Computed properties of CrPd2Cu (Fmmm)

CrPd2Cu was built from VPd2Cu (I4/mmm; itself a constructed crystal) by replacing V by Cr.

We optimised the atoms and lattice with plane-wave r2SCAN in VASP, keeping the symmetry. For comparison we relaxed it with PBEsol (GPAW) and the machine-learned potential MACE-MPA-0.

Computing times, on virtual CPUs of a shared Intel Xeon server
Method | k-points | One run
r2SCAN (VASP) | 9×9×8 | not given
PBEsol (GPAW) | 9×9×8 | 4.7 min on 8 CPUs
MACE-MPA-0 | n/a | under 1 s on 1 CPU
One run is the wall time to compute the 8-atom cell from scratch, at fixed geometry with those k-points, plus any analysis of its bands, orbitals and charges, which differs between methods.

To within 0.02 Å, the relaxed crystal has the higher symmetry I4/mmm. In a test of crystals so near a higher symmetry, about one in twenty had stopped over 1 meV per atom short of its minimum. r2SCAN tends to overstate a metal's moments. The density of states is a broadened average over interpolated bands, and can be 20% or more from the value at the Fermi level itself. Bulk CrPd2Cu was computed with one antiparallel order, which can lower its symmetry. At its relaxed geometry under PBEsol, the parallel order ends about 85 meV per magnetic atom higher, and no other order was tried. That test may not hold for r2SCAN, which finds much larger moments.

{"space_group": "Fmmm (No. 69)", "abc_angstrom": [5.565, 5.577, 7.23], "angles": [90, 90, 90], "sites": [["Cr", "4a", 0, 0, 0], ["Cu", "4b", 0, 0, 0.5], ["Pd", "8f", 0.25, 0.25, 0.25]]}

Property | Method and value
Formation energy (eV/atom) | r2SCAN gives −0.145, MACE-MPA-0 gives −0.057
Volume per atom (Å³) | r2SCAN gives 14.03, PBEsol gives 13.50, MACE-MPA-0 gives 14.41
Bulk modulus (GPa) | MACE-MPA-0 gives 140
Density of states within 0.4 eV of E_F (states/eV per atom) | r2SCAN gives 0.66, PBEsol gives 0.80

It has no band gap in r2SCAN, and the states at the Fermi level are mainly Cr d and Pd d.

At 0 K, MACE-MPA-0 finds no imaginary vibration in a supercell of 64 atoms.